Relaxed crystal structures

K3NaFe2O8 (C2/c), relaxed in r2SCAN:
{"group": "C2/c", "cell": {"a": 9.975, "b": 5.795, "c": 14.983, "beta": 90.41}, "sites": [["K", "4e", 0, 0.054, 0.25], ["K", "8f", 0.1715, 0.4792, 0.915], ["Na", "4a", 0, 0, 0], ["Fe", "8f", 0.1633, 0.4841, 0.6363], ["O", "8f", 0.0826, 0.2433, 0.6151], ["O", "8f", 0.0836, 0.303, 0.0857], ["O", "8f", 0.1735, 0.4607, 0.2418], ["O", "8f", 0.1866, 0.0318, 0.4082]]}

Li2NiMn3O8 (P4332), relaxed in r2SCAN:
{"group": "P4_332", "cell": {"a": 8.14}, "sites": [["Li", "8c", 0.0036, 0.0036, 0.0036], ["Ni", "4b", 0.625, 0.625, 0.625], ["Mn", "12d", 0.125, 0.379, 0.871], ["O", "8c", 0.3844, 0.3844, 0.3844], ["O", "24e", 0.1496, 0.8575, 0.1256]]}

Li2MgNi3O8 (P4332), relaxed in r2SCAN:
{"group": "P4_332", "cell": {"a": 8.039}, "sites": [["Li", "8c", 0.0039, 0.0039, 0.0039], ["Mg", "4b", 0.625, 0.625, 0.625], ["Ni", "12d", 0.125, 0.3841, 0.8659], ["O", "8c", 0.383, 0.383, 0.383], ["O", "24e", 0.1545, 0.856, 0.122]]}

Li2ZnMn3O8 (P213), relaxed in r2SCAN:
{"group": "P2_13", "cell": {"a": 8.147}, "sites": [["Zn", "4a", 0.0047, 0.0047, 0.0047], ["Li", "4a", 0.2461, 0.2461, 0.2461], ["Li", "4a", 0.625, 0.625, 0.625], ["Mn", "12b", 0.1231, 0.379, 0.8748], ["O", "4a", 0.3849, 0.3849, 0.3849], ["O", "4a", 0.865, 0.865, 0.865], ["O", "12b", 0.1502, 0.8584, 0.1222], ["O", "12b", 0.3941, 0.0993, 0.1288]]}

Li2ZnNi3O8 (P213), relaxed in r2SCAN:
{"group": "P2_13", "cell": {"a": 8.023}, "sites": [["Zn", "4a", 0.0066, 0.0066, 0.0066], ["Li", "4a", 0.2444, 0.2444, 0.2444], ["Li", "4a", 0.624, 0.624, 0.624], ["Ni", "12b", 0.1243, 0.3833, 0.87], ["O", "4a", 0.3837, 0.3837, 0.3837], ["O", "4a", 0.8657, 0.8657, 0.8657], ["O", "12b", 0.1531, 0.8577, 0.1236], ["O", "12b", 0.3959, 0.0969, 0.1288]]}

Li2CaNi3O8 (P4332), relaxed in r2SCAN:
{"group": "P4_332", "cell": {"a": 8.26}, "sites": [["Li", "8c", 0.0061, 0.0061, 0.0061], ["Ca", "4b", 0.625, 0.625, 0.625], ["Ni", "12d", 0.125, 0.3976, 0.8524], ["O", "8c", 0.3753, 0.3753, 0.3753], ["O", "24e", 0.1747, 0.8498, 0.1046]]}

Li2MgMn3O8 (P4332), relaxed in r2SCAN:
{"group": "P4_332", "cell": {"a": 8.163}, "sites": [["Li", "8c", 0.0034, 0.0034, 0.0034], ["Mg", "4b", 0.625, 0.625, 0.625], ["Mn", "12d", 0.125, 0.3805, 0.8695], ["O", "8c", 0.3837, 0.3837, 0.3837], ["O", "24e", 0.1518, 0.8572, 0.1237]]}

Li2MgNi3O8 (R-3m), relaxed in r2SCAN:
{"group": "R-3m", "cell": {"a": 5.626, "c": 14.395}, "sites": [["Mg", "3a", 0, 0, 0], ["Ni", "9d", 0.5, 0, 0.5], ["Li", "6c", 0, 0, 0.3887], ["O", "6c", 0, 0, 0.2335], ["O", "18h", 0.1524, 0.8476, 0.0957]]}

Li2MgNi3O8 (P63mc), relaxed in r2SCAN:
{"group": "P6_3mc", "cell": {"a": 5.611, "c": 9.423}, "sites": [["Ni", "6c", 0.1683, 0.8317, 0.25], ["Mg", "2b", "1/3", "2/3", 0.5262], ["Li", "2b", "1/3", "2/3", 0.9116], ["Li", "2a", 0, 0, 0.5332], ["O", "2a", 0, 0, 0.3445], ["O", "2b", "1/3", "2/3", 0.1491], ["O", "6c", 0.4834, 0.5166, 0.362], ["O", "6c", 0.1567, 0.8433, 0.6423]]}
